Relaxed structures: R-3m Bi2GeTe4(0001) on P-3m1 La2O3(0001)

3 cells of Bi2GeTe4(0001) on 4 of La2O3(0001), with [1-100] along [11-20]; the film is strained by +4.6% and +4.6% in the plane and −5.0% along its normal. The learned potential PET-MAD placed the film on the substrate, for up to three pairs of terminations. DFT then relaxed up to 6 Å on each side of the interface, with the rest of the substrate held and the rest of the film rigid, and the same atoms of each slab alone.

The interface (12 Bi, 6 Ge, 24 La, 36 O and 24 Te atoms), relaxed in r2SCAN+rVV10:
102
Lattice="7.8482 0 0 -3.9241 6.7967 0 0 0 57.6" pbc="T T F"
O -0.001 2.262 7.231
O 3.923 2.262 7.231
O -1.963 5.66 7.231
O 1.961 5.66 7.231
La 1.959 1.127 7.859
La 5.883 1.127 7.859
La -0.003 4.525 7.859
La 3.921 4.525 7.859
O 0.003 0.007 9.394
O 3.927 0.007 9.394
O -1.959 3.405 9.394
O 1.965 3.405 9.394
La -0.003 2.263 10.889
La 3.921 2.263 10.889
La -1.965 5.662 10.889
La 1.959 5.662 10.889
O 1.964 1.134 11.562
O 5.888 1.134 11.562
O 0.002 4.532 11.562
O 3.926 4.532 11.562
O 0 2.266 13.328
O 3.924 2.266 13.328
O -1.962 5.664 13.328
O 1.962 5.664 13.328
La 1.962 1.133 13.986
La 5.886 1.133 13.986
La 0 4.531 13.986
La 3.924 4.531 13.986
O 0 0 15.477
O 3.924 0 15.477
O -1.962 3.398 15.477
O 1.962 3.398 15.477
La 0 2.266 16.967
La 3.924 2.266 16.967
La -1.962 5.664 16.967
La 1.962 5.664 16.967
O 1.962 1.133 17.625
O 5.886 1.133 17.625
O 0 4.531 17.625
O 3.924 4.531 17.625
O 0 2.266 19.412
O 3.924 2.266 19.402
O -1.962 5.663 19.407
O 1.961 5.662 19.406
La 1.965 1.131 20.066
La 5.882 1.132 20.065
La 0.001 4.534 20.066
La 3.924 4.529 20.064
O 3.925 0.006 21.538
O -1.956 3.417 21.545
O 1.979 3.375 21.544
O 3.899 6.791 21.546
La -0.001 2.264 23.026
La -1.958 5.635 23.048
La 1.982 5.683 23.049
La 3.897 2.268 23.052
O 1.93 1.09 23.631
O 5.869 1.175 23.637
O 0.046 4.526 23.625
O 3.923 4.527 23.648
Te 2.661 2.276 26.553
Te -1.406 4.497 26.554
Te 2.623 6.665 26.556
Bi -0.023 2.217 28.231
Bi 3.902 4.479 28.2
Bi -0.022 6.746 28.179
Te 1.316 0.03 30.207
Te 5.28 2.153 30.205
Te 1.212 4.453 30.207
Ge 2.588 2.217 31.793
Ge -1.336 4.482 31.793
Ge 2.588 6.748 31.793
Te -0.018 2.212 33.398
Te 3.906 4.478 33.398
Te -0.018 6.744 33.398
Bi 5.205 2.217 35.386
Bi 1.281 4.483 35.386
Bi -2.643 6.748 35.386
Te 2.596 2.213 37.019
Te -1.328 4.478 37.019
Te 2.596 6.744 37.019
Te -0.016 2.21 39.952
Te 3.909 4.476 39.952
Te -0.016 6.741 39.952
Bi 5.212 2.217 41.59
Bi 1.288 4.483 41.59
Bi -2.636 6.748 41.59
Te 2.602 2.212 43.58
Te -1.322 4.477 43.58
Te 2.602 6.743 43.58
Ge -0.028 2.217 45.187
Ge 3.896 4.482 45.187
Ge -0.028 6.748 45.187
Te 5.222 2.212 46.798
Te 1.298 4.478 46.798
Te -2.626 6.743 46.798
Bi 2.597 2.22 48.816
Bi -1.327 4.485 48.816
Bi 2.597 6.751 48.816
Te -0.012 2.213 50.452
Te 3.912 4.479 50.452
Te -0.012 6.745 50.452

The strained slab of R-3m Bi2GeTe4(0001) alone (12 Bi, 6 Ge and 24 Te atoms), relaxed in r2SCAN+rVV10:
42
Lattice="7.8482 0 0 -3.9241 6.7967 0 0 0 38.4" pbc="T T F"
Te 2.598 2.204 7.237
Te -1.326 4.469 7.237
Te 2.598 6.735 7.237
Bi -0.025 2.206 8.877
Bi 3.899 4.471 8.877
Bi -0.025 6.737 8.877
Te 5.215 2.203 10.893
Te 1.291 4.468 10.893
Te -2.633 6.734 10.893
Ge 2.584 2.207 12.503
Ge -1.34 4.472 12.503
Ge 2.584 6.738 12.503
Te -0.022 2.202 14.108
Te 3.902 4.468 14.108
Te -0.022 6.734 14.108
Bi 5.201 2.207 16.096
Bi 1.277 4.473 16.096
Bi -2.647 6.738 16.096
Te 2.592 2.203 17.73
Te -1.333 4.468 17.73
Te 2.592 6.734 17.73
Te -0.02 2.2 20.662
Te 3.904 4.465 20.662
Te -0.02 6.731 20.662
Bi 5.207 2.207 22.3
Bi 1.283 4.473 22.3
Bi -2.641 6.738 22.3
Te 2.598 2.202 24.29
Te -1.327 4.467 24.29
Te 2.598 6.733 24.29
Ge -0.032 2.207 25.897
Ge 3.892 4.472 25.897
Ge -0.032 6.738 25.897
Te 5.218 2.202 27.508
Te 1.294 4.468 27.508
Te -2.63 6.733 27.508
Bi 2.592 2.21 29.526
Bi -1.332 4.475 29.526
Bi 2.592 6.741 29.526
Te -0.017 2.204 31.163
Te 3.907 4.469 31.163
Te -0.017 6.735 31.163
